Relaxed structures from a DFT study of the etch step (*O)2SiF2 + HF(g) + HF(g) → (*O)SiF3 + *OH + HF(g) (HF breaking the Si-O back bond, with a second HF as the proton's relay; once the site has reacted with 1 HF) on amorphous SiO2 with 4.1 OH per nm²

They can include metastable forms and reference structures, such as a clean host or a free molecule. Learned potentials proposed many of the starting structures, and made any amorphous part.

A slab (F4H14O59Si29), relaxed in r2SCAN+rVV10 with the first 34 atoms held:
106
Lattice="12.0481 0 0 -0.1842 12.0409 0 0 0 27.5" pbc="T T F"
H 6.495 8.504 6
H 1.397 2.37 6.221
H 5.891 4.253 6.189
H 11.44 11.547 6.235
O 0.269 11.591 6.618
O 0.771 2.226 6.933
O 8.161 3.645 7.092
H 10.633 4.226 7.212
Si 6.606 3.958 7.436
Si 6.571 8.685 7.449
Si 0.771 0.764 7.654
O 7.192 10.182 7.743
H 2.94 4.14 7.884
Si 9.444 3.98 8.027
O 5.941 2.668 8.148
O 7.549 7.546 8.092
O 5.076 8.57 8.086
O 2.237 0.405 8.21
O 6.488 5.182 8.481
O 9.145 0.083 8.704
O 11.695 0.874 8.784
O 9.067 5.368 8.81
O 3.884 10.753 8.875
O 9.703 2.679 8.951
Si 7.654 6.183 8.968
Si 7.948 10.878 9
Si 3.326 0.06 9.347
Si 10.2 1.178 9.301
Si 4.285 9.267 9.312
O 8.806 9.659 9.647
O 2.968 8.441 9.835
O 6.863 11.426 10.101
O 5.329 9.28 10.562
O 2.308 11.819 10.685
Si 2.941 4.266 9.347
O 2.961 5.863 9.49
Si 5.337 2.519 9.641
O 4.48 1.149 9.656
O 4.313 3.706 9.998
O 1.711 3.56 10.166
O 7.352 6.467 10.525
Si 2.86 7.021 10.583
O 6.577 2.66 10.668
O 10.251 1.052 10.907
Si 9.272 9.527 11.196
O 1.442 6.804 11.334
O 10.815 9.902 11.404
O 4.163 7.03 11.562
Si 1.274 3.242 11.709
Si 7.147 11.543 11.71
O 11.708 3.084 11.769
O 9.002 8.052 11.767
O 9.025 3.149 11.92
Si 4.987 8.399 11.914
Si 10.369 2.213 12.041
Si 7.509 2.551 11.983
Si 7.693 7.118 11.954
O 8.376 10.558 12.068
Si 2.056 0.258 12.157
O 7.745 0.973 12.175
O 2.008 1.884 12.233
O 0.367 11.764 12.332
O 6.43 7.988 12.5
O 1.703 4.526 12.63
Si 11.621 10.415 12.707
Si 1.215 6.074 12.767
O 5.974 11.156 12.76
O 4.022 9.234 12.897
O 8.04 6.021 13.067
O 0.554 9.206 13.122
O 6.694 3.202 13.233
O 11.739 6.114 13.328
O 2.795 11.586 13.284
O 10.435 1.52 13.491
H 5.286 2.73 13.689
O 2.034 7.035 13.809
F 4.425 2.332 13.897
H 7.223 3.65 13.938
O 10.616 10.891 13.895
Si 3.433 10.27 13.997
Si 1.276 8.395 14.337
H 8.005 9.829 14.379
Si 6.138 11.026 14.386
Si 10.764 0.348 14.562
H 2.934 2.62 14.639
Si 8.279 6.099 14.673
O 7.133 9.793 14.793
Si 11.323 6.47 14.884
O 2.366 9.444 14.914
O 4.659 10.733 14.948
O 6.926 0.344 15.034
O 9.742 6.732 14.967
F 2.1 2.703 15.074
O 8.162 4.517 15.056
H 0.662 1.382 15.205
O 0.109 0.601 15.32
O 0.101 7.83 15.309
H 7.069 7.889 15.342
O 7.154 6.931 15.458
O 9.535 0.299 15.617
H 0.477 4.87 15.937
O 11.638 5.23 15.873
H 8.246 4.178 15.951
Si 8.069 0.645 16.128
F 7.972 2.178 16.493
F 7.598 11.89 17.447

A slab (F4H14O59Si29), relaxed in r2SCAN+rVV10 with the first 34 atoms held:
106
Lattice="12.0481 0 0 -0.1842 12.0409 0 0 0 27.5" pbc="T T F"
H 6.495 8.504 6
H 1.397 2.37 6.221
H 5.891 4.253 6.189
H 11.44 11.547 6.235
O 0.269 11.591 6.618
O 0.771 2.226 6.933
O 8.161 3.645 7.092
H 10.633 4.226 7.212
Si 6.606 3.958 7.436
Si 6.571 8.685 7.449
Si 0.771 0.764 7.654
O 7.192 10.182 7.743
H 2.94 4.14 7.884
Si 9.444 3.98 8.027
O 5.941 2.668 8.148
O 7.549 7.546 8.092
O 5.076 8.57 8.086
O 2.237 0.405 8.21
O 6.488 5.182 8.481
O 9.145 0.083 8.704
O 11.695 0.874 8.784
O 9.067 5.368 8.81
O 3.884 10.753 8.875
O 9.703 2.679 8.951
Si 7.654 6.183 8.968
Si 7.948 10.878 9
Si 3.326 0.06 9.347
Si 10.2 1.178 9.301
Si 4.285 9.267 9.312
O 8.806 9.659 9.647
O 2.968 8.441 9.835
O 6.863 11.426 10.101
O 5.329 9.28 10.562
O 2.308 11.819 10.685
Si 2.937 4.262 9.347
O 2.957 5.86 9.483
Si 5.336 2.521 9.64
O 4.482 1.148 9.657
O 4.312 3.707 9.997
O 1.71 3.549 10.162
O 7.368 6.467 10.53
Si 2.861 7.017 10.577
O 6.58 2.667 10.662
O 10.245 1.039 10.906
Si 9.277 9.538 11.195
O 1.444 6.803 11.327
O 10.821 9.914 11.389
O 4.17 7.021 11.55
Si 1.282 3.234 11.71
Si 7.147 11.551 11.708
O 11.717 3.054 11.779
O 9.006 8.068 11.775
O 9.035 3.14 11.917
Si 4.991 8.388 11.909
Si 10.371 2.196 12.042
Si 7.508 2.564 11.979
Si 7.707 7.12 11.959
O 8.386 10.577 12.067
Si 2.063 0.264 12.16
O 7.722 0.984 12.187
O 2.027 1.885 12.238
O 0.374 11.769 12.346
O 6.434 7.981 12.501
O 1.696 4.526 12.615
Si 11.634 10.41 12.692
Si 1.221 6.074 12.762
O 5.976 11.145 12.757
O 4.023 9.219 12.894
O 8.074 6.036 13.078
O 0.57 9.204 13.098
O 6.712 3.26 13.212
O 11.745 6.127 13.321
O 2.815 11.586 13.276
O 10.407 1.482 13.486
H 5.193 3.335 13.541
F 4.24 3.324 13.705
O 2.047 7.043 13.793
H 7.256 3.673 13.929
O 10.628 10.861 13.895
Si 3.436 10.262 13.985
Si 1.282 8.392 14.32
H 8 9.819 14.329
Si 6.135 11.016 14.382
Si 10.716 0.316 14.555
Si 8.312 6.092 14.686
H 3.112 3.978 14.784
O 7.151 9.801 14.791
Si 11.367 6.452 14.895
O 2.355 9.458 14.906
O 4.659 10.714 14.946
O 6.887 0.344 15.042
O 9.781 6.688 15.013
O 8.17 4.508 15.055
O 0.047 0.731 15.289
O 0.105 7.847 15.297
F 2.485 4.289 15.414
H 7.101 7.885 15.352
O 7.19 6.929 15.472
O 9.49 0.233 15.611
H 0.609 4.854 15.809
H 8.261 4.161 15.945
O 11.766 5.224 15.857
H 0.333 0.255 16.07
Si 8.036 0.63 16.13
F 7.986 2.166 16.485
F 7.561 11.895 17.459

A slab (F4H14O59Si29), relaxed in r2SCAN+rVV10 with the first 34 atoms held:
106
Lattice="12.0481 0 0 -0.1842 12.0409 0 0 0 27.5" pbc="T T F"
H 6.495 8.504 6
H 1.397 2.37 6.221
H 5.891 4.253 6.189
H 11.44 11.547 6.235
O 0.269 11.591 6.618
O 0.771 2.226 6.933
O 8.161 3.645 7.092
H 10.633 4.226 7.212
Si 6.606 3.958 7.436
Si 6.571 8.685 7.449
Si 0.771 0.764 7.654
O 7.192 10.182 7.743
H 2.94 4.14 7.884
Si 9.444 3.98 8.027
O 5.941 2.668 8.148
O 7.549 7.546 8.092
O 5.076 8.57 8.086
O 2.237 0.405 8.21
O 6.488 5.182 8.481
O 9.145 0.083 8.704
O 11.695 0.874 8.784
O 9.067 5.368 8.81
O 3.884 10.753 8.875
O 9.703 2.679 8.951
Si 7.654 6.183 8.968
Si 7.948 10.878 9
Si 3.326 0.06 9.347
Si 10.2 1.178 9.301
Si 4.285 9.267 9.312
O 8.806 9.659 9.647
O 2.968 8.441 9.835
O 6.863 11.426 10.101
O 5.329 9.28 10.562
O 2.308 11.819 10.685
Si 2.947 4.259 9.353
O 2.956 5.857 9.509
Si 5.349 2.515 9.646
O 4.479 1.148 9.659
O 4.324 3.704 9.998
O 1.721 3.543 10.17
O 7.348 6.465 10.524
Si 2.853 7.023 10.591
O 6.601 2.631 10.654
O 10.268 1.04 10.906
Si 9.256 9.522 11.2
O 1.436 6.825 11.348
O 10.794 9.92 11.409
O 4.158 7.041 11.573
Si 1.292 3.249 11.723
Si 7.145 11.562 11.71
O 11.73 3.062 11.79
O 9.009 8.04 11.762
O 9.05 3.148 11.895
Si 5.001 8.394 11.914
Si 10.376 2.208 12.033
Si 7.518 2.565 11.992
Si 7.7 7.103 11.953
Si 2.048 0.279 12.143
O 8.338 10.529 12.086
O 7.785 0.976 12.172
O 2.043 1.896 12.25
O 0.356 11.79 12.325
O 6.447 7.995 12.497
O 1.724 4.547 12.61
Si 11.641 10.418 12.684
Si 1.217 6.08 12.779
O 5.949 11.217 12.762
O 4.071 9.242 12.928
O 8.03 6.013 13.071
O 0.6 9.227 13.076
O 6.71 3.221 13.203
O 11.743 6.112 13.348
O 2.778 11.585 13.263
O 10.416 1.493 13.486
O 2.037 7.05 13.814
H 7.218 3.636 13.923
O 10.678 10.865 13.926
Si 3.414 10.276 13.973
H 7.792 9.69 14.174
Si 1.272 8.405 14.319
Si 6.095 11.076 14.384
Si 10.71 0.321 14.543
Si 8.297 6.122 14.673
O 7.046 9.81 14.776
Si 11.289 6.526 14.883
O 9.716 6.882 14.895
O 2.356 9.463 14.907
F 0.789 3.16 14.965
O 4.591 10.838 14.959
O 6.88 0.366 15.083
H 0.54 2.249 15.145
O 8.303 4.551 15.091
O 0.044 0.786 15.295
O 0.071 7.899 15.278
H 7.033 7.852 15.397
O 7.136 6.895 15.474
O 9.501 0.258 15.607
H 0.669 0.193 15.728
H 0.001 4.547 15.655
O 11.583 5.352 15.933
H 8.354 4.269 16.007
Si 8.051 0.645 16.15
H 3.373 11.893 16.1
F 2.712 0.176 16.327
F 8.009 2.174 16.525
F 7.593 11.885 17.469

A slab (F4H14O59Si29), relaxed in r2SCAN+rVV10 with the first 34 atoms held:
106
Lattice="12.0481 0 0 -0.1842 12.0409 0 0 0 27.5" pbc="T T F"
H 6.495 8.504 6
H 1.397 2.37 6.221
H 5.891 4.253 6.189
H 11.44 11.547 6.235
O 0.269 11.591 6.618
O 0.771 2.226 6.933
O 8.161 3.645 7.092
H 10.633 4.226 7.212
Si 6.606 3.958 7.436
Si 6.571 8.685 7.449
Si 0.771 0.764 7.654
O 7.192 10.182 7.743
H 2.94 4.14 7.884
Si 9.444 3.98 8.027
O 5.941 2.668 8.148
O 7.549 7.546 8.092
O 5.076 8.57 8.086
O 2.237 0.405 8.21
O 6.488 5.182 8.481
O 9.145 0.083 8.704
O 11.695 0.874 8.784
O 9.067 5.368 8.81
O 3.884 10.753 8.875
O 9.703 2.679 8.951
Si 7.654 6.183 8.968
Si 7.948 10.878 9
Si 3.326 0.06 9.347
Si 10.2 1.178 9.301
Si 4.285 9.267 9.312
O 8.806 9.659 9.647
O 2.968 8.441 9.835
O 6.863 11.426 10.101
O 5.329 9.28 10.562
O 2.308 11.819 10.685
Si 2.942 4.268 9.35
O 2.956 5.866 9.488
Si 5.339 2.522 9.642
O 4.48 1.151 9.659
O 4.318 3.712 9.996
O 1.722 3.56 10.182
O 7.363 6.471 10.526
Si 2.859 7.019 10.587
O 6.582 2.671 10.667
O 10.257 1.034 10.905
Si 9.276 9.539 11.195
O 1.45 6.788 11.351
O 10.82 9.922 11.387
O 4.17 7.025 11.556
Si 1.3 3.234 11.729
Si 7.147 11.552 11.707
O 11.738 3.041 11.794
O 9.012 8.065 11.77
O 9.059 3.147 11.885
Si 4.99 8.394 11.912
Si 10.384 2.191 12.04
Si 7.537 2.565 11.965
Si 7.704 7.127 11.954
O 8.38 10.572 12.068
Si 2.07 0.262 12.162
O 7.74 0.985 12.173
O 2.059 1.888 12.253
O 0.373 11.786 12.335
O 6.438 7.998 12.495
O 1.704 4.517 12.657
Si 11.638 10.424 12.684
Si 1.212 6.063 12.787
O 5.965 11.168 12.75
O 4.02 9.221 12.898
O 8.05 6.038 13.072
O 0.581 9.218 13.082
O 6.79 3.259 13.228
O 11.722 6.103 13.322
O 2.812 11.58 13.278
O 10.393 1.493 13.491
O 2.013 7.04 13.826
H 5.503 2.962 13.944
H 7.345 3.749 13.893
O 10.635 10.868 13.889
Si 3.432 10.258 13.995
Si 1.261 8.41 14.324
H 8.024 9.89 14.356
Si 6.126 11.046 14.378
F 4.738 2.851 14.54
Si 10.705 0.312 14.557
Si 8.225 6.148 14.692
O 7.158 9.841 14.781
Si 11.307 6.494 14.863
O 2.351 9.451 14.913
O 4.659 10.714 14.946
O 6.87 0.379 15.027
O 9.722 6.714 14.972
O 8.026 4.606 15.175
O 0.058 0.579 15.315
O 0.044 7.886 15.272
H 7.071 8.019 15.271
O 7.131 7.063 15.42
O 9.466 0.24 15.59
H 0.251 1.455 15.655
H 5.267 3.58 15.832
O 11.817 5.261 15.785
H 7.375 4.421 15.878
Si 8.018 0.648 16.126
F 7.992 2.169 16.501
F 5.746 4.032 16.52
H 11.88 5.391 16.733
F 7.534 11.873 17.431

A slab (F3H13O59Si29), relaxed in r2SCAN+rVV10 with the first 34 atoms held:
104
Lattice="12.0481 0 0 -0.1842 12.0409 0 0 0 27.5" pbc="T T F"
H 6.495 8.504 6
H 1.397 2.37 6.221
H 5.891 4.253 6.189
H 11.44 11.547 6.235
O 0.269 11.591 6.618
O 0.771 2.226 6.933
O 8.161 3.645 7.092
H 10.633 4.226 7.212
Si 6.606 3.958 7.436
Si 6.571 8.685 7.449
Si 0.771 0.764 7.654
O 7.192 10.182 7.743
H 2.94 4.14 7.884
Si 9.444 3.98 8.027
O 5.941 2.668 8.148
O 7.549 7.546 8.092
O 5.076 8.57 8.086
O 2.237 0.405 8.21
O 6.488 5.182 8.481
O 9.145 0.083 8.704
O 11.695 0.874 8.784
O 9.067 5.368 8.81
O 3.884 10.753 8.875
O 9.703 2.679 8.951
Si 7.654 6.183 8.968
Si 7.948 10.878 9
Si 3.326 0.06 9.347
Si 10.2 1.178 9.301
Si 4.285 9.267 9.312
O 8.806 9.659 9.647
O 2.968 8.441 9.835
O 6.863 11.426 10.101
O 5.329 9.28 10.562
O 2.308 11.819 10.685
Si 2.951 4.262 9.351
O 2.963 5.861 9.485
Si 5.351 2.516 9.647
O 4.478 1.15 9.66
O 4.324 3.705 10
O 1.725 3.566 10.189
O 7.358 6.474 10.53
O 6.607 2.648 10.65
Si 2.87 7.016 10.581
O 10.257 1.028 10.904
Si 9.28 9.54 11.194
O 1.461 6.783 11.35
O 10.838 9.888 11.371
O 4.179 7.021 11.551
Si 1.287 3.23 11.728
Si 7.159 11.552 11.712
O 11.728 3.038 11.793
O 9.005 8.066 11.766
O 9.054 3.129 11.915
Si 4.987 8.398 11.907
Si 10.375 2.178 12.045
Si 7.512 2.573 11.995
Si 7.691 7.142 11.955
O 8.416 10.602 12.048
Si 2.067 0.263 12.157
O 7.718 0.984 12.203
O 2.046 1.885 12.256
O 0.383 11.756 12.335
O 6.432 8.022 12.505
O 1.689 4.508 12.67
Si 11.659 10.382 12.664
Si 1.225 6.063 12.784
O 5.981 11.132 12.756
O 3.983 9.217 12.868
O 8.018 6.07 13.104
O 0.613 9.177 13.054
O 6.716 3.272 13.198
O 2.816 11.597 13.284
O 11.748 6.127 13.353
O 10.427 1.454 13.487
H 7.198 3.807 13.848
O 2.051 7.019 13.829
O 10.686 10.809 13.895
Si 3.428 10.255 13.971
Si 1.295 8.394 14.308
Si 6.074 11.189 14.388
Si 10.722 0.262 14.532
Si 8.246 6.292 14.698
O 6.444 0.689 14.882
Si 11.304 6.54 14.884
O 9.741 6.868 14.945
O 2.349 9.464 14.908
O 4.646 10.68 14.937
O 7.249 10.26 14.998
O 8.05 4.767 15.24
H 8.078 10.732 15.205
O 0.023 0.721 15.315
O 0.112 7.884 15.296
H 7.247 8.235 15.28
O 7.19 7.276 15.404
O 9.446 0.066 15.538
F 5.376 2.91 15.819
O 11.558 5.328 15.929
H 0.363 0.138 15.997
H 9.091 0.859 15.952
H 0.393 4.97 16.036
Si 6.266 1.667 16.114
H 8.16 4.558 16.168
F 7.7 2.194 16.544
F 5.674 0.933 17.366

A slab (F3H13O59Si29), relaxed in r2SCAN+rVV10 with the first 34 atoms held:
104
Lattice="12.0481 0 0 -0.1842 12.0409 0 0 0 27.5" pbc="T T F"
H 6.495 8.504 6
H 1.397 2.37 6.221
H 5.891 4.253 6.189
H 11.44 11.547 6.235
O 0.269 11.591 6.618
O 0.771 2.226 6.933
O 8.161 3.645 7.092
H 10.633 4.226 7.212
Si 6.606 3.958 7.436
Si 6.571 8.685 7.449
Si 0.771 0.764 7.654
O 7.192 10.182 7.743
H 2.94 4.14 7.884
Si 9.444 3.98 8.027
O 5.941 2.668 8.148
O 7.549 7.546 8.092
O 5.076 8.57 8.086
O 2.237 0.405 8.21
O 6.488 5.182 8.481
O 9.145 0.083 8.704
O 11.695 0.874 8.784
O 9.067 5.368 8.81
O 3.884 10.753 8.875
O 9.703 2.679 8.951
Si 7.654 6.183 8.968
Si 7.948 10.878 9
Si 3.326 0.06 9.347
Si 10.2 1.178 9.301
Si 4.285 9.267 9.312
O 8.806 9.659 9.647
O 2.968 8.441 9.835
O 6.863 11.426 10.101
O 5.329 9.28 10.562
O 2.308 11.819 10.685
Si 2.951 4.261 9.351
O 2.957 5.86 9.488
Si 5.35 2.516 9.645
O 4.476 1.151 9.66
O 4.324 3.706 10
O 1.727 3.553 10.184
O 7.361 6.473 10.531
O 6.607 2.646 10.645
Si 2.867 7.016 10.583
O 10.255 1.031 10.905
Si 9.279 9.544 11.195
O 1.458 6.784 11.352
O 10.835 9.896 11.382
O 4.179 7.02 11.55
Si 1.286 3.229 11.722
Si 7.158 11.555 11.712
O 11.725 3.041 11.79
O 9.005 8.069 11.767
O 9.047 3.138 11.908
Si 4.987 8.397 11.907
Si 10.368 2.187 12.04
Si 7.508 2.576 11.993
Si 7.694 7.142 11.955
O 8.412 10.604 12.049
Si 2.067 0.257 12.158
O 7.719 0.988 12.202
O 2.037 1.883 12.267
O 0.381 11.76 12.338
O 6.432 8.016 12.505
O 1.691 4.506 12.661
Si 11.652 10.391 12.678
Si 1.22 6.058 12.784
O 5.978 11.138 12.755
O 3.986 9.217 12.868
O 8.032 6.071 13.103
O 0.598 9.183 13.072
O 6.702 3.275 13.188
O 11.734 6.118 13.335
O 2.816 11.592 13.284
O 10.419 1.478 13.49
H 7.169 3.812 13.847
O 2.036 7.019 13.829
O 10.676 10.831 13.901
Si 3.426 10.25 13.976
Si 1.288 8.395 14.318
Si 6.072 11.19 14.387
Si 10.71 0.278 14.54
Si 8.246 6.281 14.7
O 6.436 0.691 14.885
Si 11.332 6.516 14.876
O 2.357 9.449 14.911
O 4.647 10.677 14.938
O 9.76 6.793 14.966
O 7.251 10.264 14.994
O 7.995 4.764 15.246
H 8.077 10.743 15.203
H 0.347 1.533 15.311
O 0.103 7.877 15.305
H 7.274 8.25 15.275
O 0.008 0.638 15.373
O 7.216 7.291 15.407
O 9.419 0.082 15.523
F 5.363 2.906 15.829
O 11.762 5.283 15.844
H 9.084 0.861 15.978
Si 6.243 1.653 16.126
H 7.894 4.602 16.185
F 7.668 2.183 16.581
H 0.191 5.499 16.647
F 5.631 0.913 17.363

A slab (F3H13O59Si29), relaxed in r2SCAN+rVV10 with the first 34 atoms held:
104
Lattice="12.0481 0 0 -0.1842 12.0409 0 0 0 27.5" pbc="T T F"
H 6.495 8.504 6
H 1.397 2.37 6.221
H 5.891 4.253 6.189
H 11.44 11.547 6.235
O 0.269 11.591 6.618
O 0.771 2.226 6.933
O 8.161 3.645 7.092
H 10.633 4.226 7.212
Si 6.606 3.958 7.436
Si 6.571 8.685 7.449
Si 0.771 0.764 7.654
O 7.192 10.182 7.743
H 2.94 4.14 7.884
Si 9.444 3.98 8.027
O 5.941 2.668 8.148
O 7.549 7.546 8.092
O 5.076 8.57 8.086
O 2.237 0.405 8.21
O 6.488 5.182 8.481
O 9.145 0.083 8.704
O 11.695 0.874 8.784
O 9.067 5.368 8.81
O 3.884 10.753 8.875
O 9.703 2.679 8.951
Si 7.654 6.183 8.968
Si 7.948 10.878 9
Si 3.326 0.06 9.347
Si 10.2 1.178 9.301
Si 4.285 9.267 9.312
O 8.806 9.659 9.647
O 2.968 8.441 9.835
O 6.863 11.426 10.101
O 5.329 9.28 10.562
O 2.308 11.819 10.685
Si 2.947 4.269 9.35
O 2.966 5.866 9.496
Si 5.346 2.519 9.648
O 4.479 1.151 9.66
O 4.318 3.708 9.997
O 1.719 3.57 10.181
O 7.345 6.468 10.526
Si 2.867 7.022 10.591
O 6.578 2.668 10.686
O 10.268 1.049 10.906
Si 9.268 9.523 11.197
O 1.454 6.793 11.352
O 10.814 9.903 11.396
O 4.171 7.037 11.569
Si 1.284 3.246 11.722
Si 7.147 11.53 11.709
O 11.72 3.072 11.789
O 9.014 8.038 11.751
O 9.037 3.155 11.9
Si 4.99 8.41 11.92
Si 10.369 2.212 12.035
Si 7.523 2.538 11.996
Si 7.69 7.13 11.95
O 7.784 0.958 12.142
O 8.371 10.545 12.066
Si 2.056 0.266 12.153
O 2.029 1.894 12.254
O 0.362 11.779 12.319
O 6.439 8.015 12.503
O 1.695 4.521 12.662
Si 11.635 10.416 12.682
O 5.952 11.183 12.747
Si 1.217 6.072 12.788
O 4.012 9.238 12.896
O 8.018 6.04 13.08
O 0.583 9.216 13.089
O 6.75 3.06 13.315
O 11.729 6.122 13.333
O 2.795 11.598 13.278
O 10.412 1.516 13.493
O 2.026 7.043 13.829
H 7.211 3.656 13.94
O 10.653 10.879 13.899
Si 3.44 10.284 13.992
Si 1.284 8.42 14.325
H 6.574 1.451 14.395
Si 6.095 11.231 14.395
Si 10.756 0.333 14.537
Si 8.246 6.206 14.682
O 6.7 0.651 14.933
Si 11.321 6.526 14.87
O 2.365 9.466 14.914
O 7.172 10.13 14.937
H 8.092 10.418 14.94
O 4.645 10.766 14.941
O 9.74 6.78 14.955
O 8.055 4.66 15.156
O 0.112 0.624 15.288
O 0.083 7.895 15.296
H 7.156 8.111 15.266
O 7.176 7.153 15.416
H 0.376 1.53 15.456
O 9.523 0.239 15.598
O 11.769 5.291 15.829
H 8.121 4.365 16.065
F 8.27 2.307 16.668
H 0.052 5.503 16.703
Si 8.875 0.873 16.909
F 7.609 11.969 17.517
F 9.989 1.08 17.998

A slab (F3H13O59Si29), relaxed in r2SCAN+rVV10 with the first 34 atoms held:
104
Lattice="12.0481 0 0 -0.1842 12.0409 0 0 0 27.5" pbc="T T F"
H 6.495 8.504 6
H 1.397 2.37 6.221
H 5.891 4.253 6.189
H 11.44 11.547 6.235
O 0.269 11.591 6.618
O 0.771 2.226 6.933
O 8.161 3.645 7.092
H 10.633 4.226 7.212
Si 6.606 3.958 7.436
Si 6.571 8.685 7.449
Si 0.771 0.764 7.654
O 7.192 10.182 7.743
H 2.94 4.14 7.884
Si 9.444 3.98 8.027
O 5.941 2.668 8.148
O 7.549 7.546 8.092
O 5.076 8.57 8.086
O 2.237 0.405 8.21
O 6.488 5.182 8.481
O 9.145 0.083 8.704
O 11.695 0.874 8.784
O 9.067 5.368 8.81
O 3.884 10.753 8.875
O 9.703 2.679 8.951
Si 7.654 6.183 8.968
Si 7.948 10.878 9
Si 3.326 0.06 9.347
Si 10.2 1.178 9.301
Si 4.285 9.267 9.312
O 8.806 9.659 9.647
O 2.968 8.441 9.835
O 6.863 11.426 10.101
O 5.329 9.28 10.562
O 2.308 11.819 10.685
Si 2.947 4.269 9.351
O 2.966 5.866 9.497
Si 5.346 2.519 9.648
O 4.48 1.151 9.66
O 4.317 3.706 9.998
O 1.718 3.571 10.184
O 7.344 6.469 10.526
Si 2.868 7.023 10.591
O 6.578 2.669 10.686
O 10.268 1.048 10.906
Si 9.269 9.522 11.196
O 1.456 6.795 11.355
O 10.816 9.9 11.392
O 4.172 7.037 11.569
Si 1.282 3.246 11.724
Si 7.148 11.529 11.709
O 11.719 3.071 11.793
O 9.014 8.038 11.752
O 9.036 3.153 11.905
Si 4.991 8.411 11.92
Si 10.368 2.209 12.037
Si 7.522 2.538 11.997
Si 7.69 7.13 11.95
O 7.783 0.958 12.143
O 8.374 10.547 12.064
Si 2.056 0.266 12.154
O 2.028 1.893 12.256
O 0.364 11.776 12.32
O 6.439 8.016 12.503
O 1.692 4.521 12.665
Si 11.638 10.412 12.678
O 5.954 11.181 12.748
Si 1.217 6.074 12.789
O 4.01 9.237 12.894
O 8.015 6.038 13.078
O 0.586 9.212 13.085
O 6.746 3.058 13.316
O 11.733 6.13 13.341
O 2.798 11.601 13.277
O 10.411 1.508 13.494
O 2.031 7.04 13.833
H 7.205 3.652 13.945
O 10.653 10.87 13.895
Si 3.442 10.286 13.991
Si 1.287 8.421 14.323
H 6.569 1.456 14.391
Si 6.097 11.235 14.397
Si 10.752 0.322 14.535
Si 8.243 6.202 14.68
O 6.694 0.658 14.931
Si 11.323 6.527 14.883
O 2.365 9.469 14.912
O 7.178 10.141 14.942
O 4.648 10.764 14.94
O 9.742 6.757 14.956
H 8.09 10.452 14.987
O 8.035 4.659 15.156
O 0.105 0.613 15.29
O 0.093 7.895 15.299
H 7.167 8.118 15.26
O 7.18 7.16 15.408
H 0.366 1.52 15.461
O 9.516 0.224 15.594
O 11.733 5.316 15.887
H 8.145 4.358 16.06
H 0.378 5.488 16.527
F 8.303 2.315 16.658
Si 8.885 0.874 16.907
F 7.603 11.99 17.517
F 10.004 1.063 17.992

A slab (F3H13O59Si29), relaxed in r2SCAN+rVV10 with the first 34 atoms held:
104
Lattice="12.0481 0 0 -0.1842 12.0409 0 0 0 27.5" pbc="T T F"
H 6.495 8.504 6
H 1.397 2.37 6.221
H 5.891 4.253 6.189
H 11.44 11.547 6.236
O 0.269 11.59 6.618
O 0.771 2.226 6.933
O 8.161 3.645 7.092
H 10.634 4.226 7.212
Si 6.606 3.958 7.436
Si 6.571 8.685 7.449
Si 0.771 0.764 7.654
O 7.192 10.182 7.744
H 2.94 4.14 7.884
Si 9.444 3.98 8.027
O 5.941 2.668 8.148
O 7.549 7.546 8.092
O 5.076 8.57 8.086
O 2.237 0.405 8.21
O 6.488 5.182 8.481
O 9.145 0.083 8.704
O 11.695 0.874 8.784
O 9.067 5.368 8.81
O 3.884 10.753 8.875
O 9.703 2.679 8.951
Si 7.654 6.183 8.968
Si 7.948 10.878 9
Si 3.326 0.06 9.346
Si 10.2 1.178 9.301
Si 4.285 9.267 9.312
O 8.806 9.659 9.647
O 2.968 8.441 9.835
O 6.863 11.426 10.101
O 5.329 9.28 10.562
O 2.308 11.819 10.685
Si 2.944 4.269 9.351
O 2.969 5.867 9.496
Si 5.346 2.52 9.65
O 4.481 1.15 9.66
O 4.314 3.704 9.998
O 1.714 3.58 10.188
O 7.344 6.471 10.524
Si 2.87 7.022 10.591
O 6.578 2.673 10.69
O 10.268 1.044 10.905
Si 9.271 9.522 11.195
O 1.458 6.796 11.354
O 10.821 9.897 11.384
O 4.173 7.037 11.569
Si 1.282 3.247 11.729
Si 7.149 11.527 11.709
O 11.721 3.062 11.801
O 9.015 8.038 11.752
O 9.042 3.145 11.912
Si 7.689 7.131 11.949
Si 4.992 8.411 11.92
Si 10.372 2.198 12.043
Si 7.524 2.538 12
O 7.777 0.957 12.143
O 8.38 10.549 12.064
Si 2.058 0.273 12.152
O 2.04 1.897 12.245
O 0.366 11.78 12.322
O 6.441 8.02 12.503
O 1.691 4.524 12.67
Si 11.647 10.407 12.667
Si 1.219 6.078 12.79
O 5.958 11.174 12.751
O 4.011 9.237 12.896
O 8.007 6.036 13.076
O 0.606 9.211 13.065
O 6.755 3.061 13.322
O 2.798 11.605 13.278
O 11.742 6.14 13.352
O 10.411 1.478 13.489
O 2.042 7.041 13.833
H 7.225 3.649 13.947
O 10.67 10.851 13.896
Si 3.445 10.29 13.986
Si 1.293 8.421 14.313
H 6.581 1.449 14.399
Si 6.101 11.229 14.399
Si 10.755 0.308 14.536
Si 8.243 6.212 14.677
O 6.713 0.648 14.933
Si 11.298 6.552 14.883
O 9.723 6.83 14.93
O 2.36 9.482 14.91
O 7.169 10.125 14.948
O 4.646 10.772 14.941
H 8.088 10.417 14.975
O 8.088 4.665 15.158
O 0.078 0.761 15.271
O 0.094 7.909 15.287
H 7.137 8.1 15.265
O 7.155 7.141 15.406
O 9.528 0.17 15.603
O 11.579 5.353 15.936
H 0.417 0.237 15.999
H 8.267 4.365 16.051
H 0.431 5.135 16.18
F 8.371 2.297 16.669
Si 8.911 0.842 16.914
F 7.605 11.988 17.526
F 10.041 0.98 17.998
